Relaxed surfaces of FeTaTe3 (P21/m)

Miller indices refer to the conventional cell with roughly a = 8.1 Å, b = 3.5 Å, c = 10.4 Å, beta = 111.0°. A slab's termination, or an adsorbate's site, needn't be the most stable one. Unless it was free, the lattice is the bulk crystal's, which may come from another functional.

A (100) slab (4 Fe, 4 Ta and 12 Te atoms), relaxed in r2SCAN+rVV10:
20
Lattice="3.6897 0 0 0 10.4139 0 0 0 26.3697" pbc="T T F"
Te 2.767 2.533 7.436
Te 2.767 6.354 8.102
Te 0.922 9.756 8.231
Ta 0.922 1.96 9.428
Fe 2.767 4.087 9.461
Fe 0.922 6.333 9.933
Ta 2.767 8.462 9.979
Te 2.767 0.672 11.181
Te 0.922 4.065 11.294
Te 0.922 7.889 11.955
Te 2.767 5.633 14.415
Te 2.767 9.456 15.075
Te 0.922 2.435 15.188
Ta 0.922 5.06 16.391
Fe 2.767 7.189 16.437
Ta 2.767 1.148 16.942
Fe 0.922 9.434 16.908
Te 2.767 3.766 18.139
Te 0.922 7.168 18.268
Te 0.922 0.574 18.933
